Relaxed surfaces of In3Pt5 (Cmmm)

Miller indices refer to the conventional cell with roughly a = 8.0 Å, b = 8.3 Å, c = 4.1 Å. A slab's termination, or an adsorbate's site, needn't be the most stable one. Unless it was free, the lattice is the bulk crystal's, which may come from another functional.

A (221) slab (15 In and 25 Pt atoms), relaxed in r2SCAN:
40
Lattice="5.6915 0 0 0.2802 10.1018 0 0 0 24.0267" pbc="T T F"
In 2.074 9.308 7.023
In 0.349 6.609 7.087
In 4.345 3.98 7.207
Pt 3.11 1.57 7.433
Pt 1.505 4.129 7.37
Pt 3.184 6.687 7.413
Pt 0.255 1.564 7.464
Pt 4.848 9.063 7.49
Pt 1.504 7.616 9.531
In 1.706 2.59 9.576
Pt 3.023 5.024 9.648
Pt 5.827 5.063 9.68
In 0.346 10.084 9.667
Pt 3.182 10.069 9.709
Pt 4.478 2.468 9.806
In 4.346 7.474 9.778
In 1.668 6.068 11.846
Pt 1.223 0.989 11.912
Pt 2.846 3.451 12.013
In 5.692 3.451 12.013
Pt 2.986 8.502 12.013
Pt 5.832 8.502 12.013
Pt 4.468 5.914 12.114
In 4.024 0.834 12.181
Pt 1.213 4.435 14.22
In 1.625 9.531 14.248
Pt 5.556 1.84 14.347
Pt 2.789 6.936 14.318
Pt 2.668 1.879 14.379
In 5.625 6.921 14.36
In 3.985 4.313 14.45
Pt 4.468 9.388 14.495
Pt 1.124 7.941 16.537
Pt 2.507 0.216 16.614
Pt 2.581 5.333 16.593
Pt 5.437 5.339 16.563
Pt 4.187 2.773 16.657
In 1.347 2.923 16.82
In 5.342 0.294 16.94
In 3.898 7.696 17.003

A (010) slab (18 In and 30 Pt atoms), relaxed in r2SCAN:
48
Lattice="7.8484 0 0 0 8.3505 0 0 0 26.7072" pbc="T T F"
In 0 2.088 7.398
In 0 6.263 7.398
Pt 1.689 0 7.553
Pt 6.159 4.175 7.553
In 4.094 0 8.728
In 3.754 4.175 8.728
Pt 7.612 0 9.34
Pt 2.173 2.083 9.305
Pt 5.676 2.092 9.305
Pt 0.236 4.175 9.34
Pt 2.173 6.268 9.305
Pt 5.676 6.258 9.305
In 0 2.088 11.079
In 0 6.263 11.079
Pt 1.918 0 11.329
Pt 5.782 0 11.334
Pt 2.066 4.175 11.334
Pt 5.93 4.175 11.329
In 3.924 2.088 11.449
In 3.924 6.263 11.449
Pt 3.855 0 13.354
In 7.829 0 13.354
Pt 1.8 2.099 13.354
Pt 6.048 2.076 13.354
In 0.02 4.175 13.354
Pt 3.993 4.175 13.354
Pt 1.8 6.251 13.354
Pt 6.048 6.275 13.354
In 3.924 2.088 15.259
In 3.924 6.263 15.259
Pt 1.918 0 15.378
Pt 5.782 0 15.373
Pt 2.066 4.175 15.373
Pt 5.93 4.175 15.378
In 0 2.088 15.628
In 0 6.263 15.628
Pt 7.612 0 17.367
Pt 2.173 2.083 17.403
Pt 5.676 2.092 17.403
Pt 0.236 4.175 17.367
Pt 2.173 6.268 17.403
Pt 5.676 6.258 17.403
In 4.094 0 17.979
In 3.754 4.175 17.979
Pt 1.689 0 19.155
Pt 6.159 4.175 19.155
In 0 2.088 19.309
In 0 6.263 19.309

A (130) slab (24 In and 40 Pt atoms), relaxed in r2SCAN:
64
Lattice="8.3505 0 0 0 12.4735 0 0 0 24.7153" pbc="T T F"
Pt 0 9.789 7.618
Pt 0 3.571 7.746
In 2.078 8.129 7.954
In 6.272 8.129 7.954
In 0 12.423 7.961
In 4.175 12.418 8.134
Pt 2.055 1.679 8.207
Pt 6.296 1.679 8.207
In 2.438 4.48 8.185
In 5.913 4.48 8.185
Pt 0 6.244 8.535
Pt 4.175 6.458 8.579
Pt 2.141 10.853 9.087
Pt 6.209 10.853 9.087
Pt 4.175 2.694 9.657
Pt 4.175 8.926 9.682
Pt 0 2.364 10.005
Pt 0 8.667 9.981
Pt 2.071 6.788 10.552
Pt 6.279 6.788 10.552
In 2.07 0.649 10.67
In 6.28 0.649 10.67
In 0 4.964 10.858
In 4.175 5.082 10.96
Pt 4.175 11.347 11.111
Pt 0 11.229 11.16
In 2.137 9.439 11.511
In 6.214 9.439 11.511
Pt 2.098 3.386 11.585
Pt 6.252 3.386 11.585
Pt 4.175 1.484 12.227
Pt 4.175 7.685 12.289
Pt 0 7.513 12.427
Pt 0 1.241 12.488
Pt 2.077 11.812 13.13
Pt 6.274 11.812 13.13
In 2.038 5.76 13.204
In 6.312 5.76 13.204
Pt 0 3.851 13.604
Pt 4.175 3.969 13.555
In 0 10.116 13.755
In 4.175 10.234 13.857
In 2.105 2.076 14.046
In 6.245 2.076 14.046
Pt 2.104 8.411 14.164
Pt 6.246 8.411 14.164
Pt 4.175 0.361 14.71
Pt 4.175 6.532 14.734
Pt 0 6.273 15.033
Pt 0 0.03 15.059
Pt 2.034 4.345 15.628
Pt 6.316 4.345 15.628
Pt 0 8.74 16.136
Pt 4.175 8.955 16.18
Pt 2.121 1.045 16.509
Pt 6.23 1.045 16.509
In 1.738 10.718 16.53
In 6.613 10.718 16.53
In 0 2.781 16.581
In 4.175 2.776 16.754
In 2.097 7.07 16.761
In 6.253 7.07 16.761
Pt 4.175 11.628 16.969
Pt 4.175 5.41 17.097

A (110) slab (18 In and 30 Pt atoms), relaxed in r2SCAN:
48
Lattice="5.6915 0 0 0 8.3505 0 0 0 31.3939" pbc="T T F"
In 5.383 0 7.104
Pt 2.524 0 7.541
In 1.437 2.229 8.578
In 1.437 6.122 8.578
Pt 4.317 2.042 8.657
Pt 4.317 6.309 8.657
Pt 2.848 4.175 9.881
Pt 5.681 4.175 9.946
Pt 0.093 0 10.06
Pt 2.886 0 10.167
In 4.223 2.098 11.313
In 4.223 6.253 11.313
Pt 1.435 2.084 11.508
Pt 1.435 6.267 11.508
In 0.26 4.175 12.802
Pt 3.077 4.175 12.806
In 0.251 0 12.854
Pt 3.076 0 12.94
Pt 4.751 2.103 14.139
Pt 4.751 6.248 14.139
In 1.938 2.091 14.435
In 1.938 6.26 14.435
Pt 3.283 4.175 15.646
Pt 0.407 0 15.708
Pt 3.249 0 15.748
Pt 0.434 4.175 15.686
In 4.594 2.085 16.958
In 4.594 6.266 16.958
Pt 1.781 2.072 17.255
Pt 1.781 6.278 17.255
In 0.589 4.175 18.54
Pt 3.456 4.175 18.454
In 0.581 0 18.592
Pt 3.455 0 18.588
Pt 5.097 2.092 19.886
Pt 5.097 6.259 19.886
In 2.309 2.078 20.081
In 2.309 6.273 20.081
Pt 3.646 4.175 21.227
Pt 0.747 4.175 21.334
Pt 0.852 0 21.448
Pt 3.684 0 21.513
Pt 2.215 2.133 22.737
Pt 2.215 6.217 22.737
In 5.095 1.947 22.816
In 5.095 6.404 22.816
Pt 4.008 4.175 23.853
In 1.149 4.175 24.29
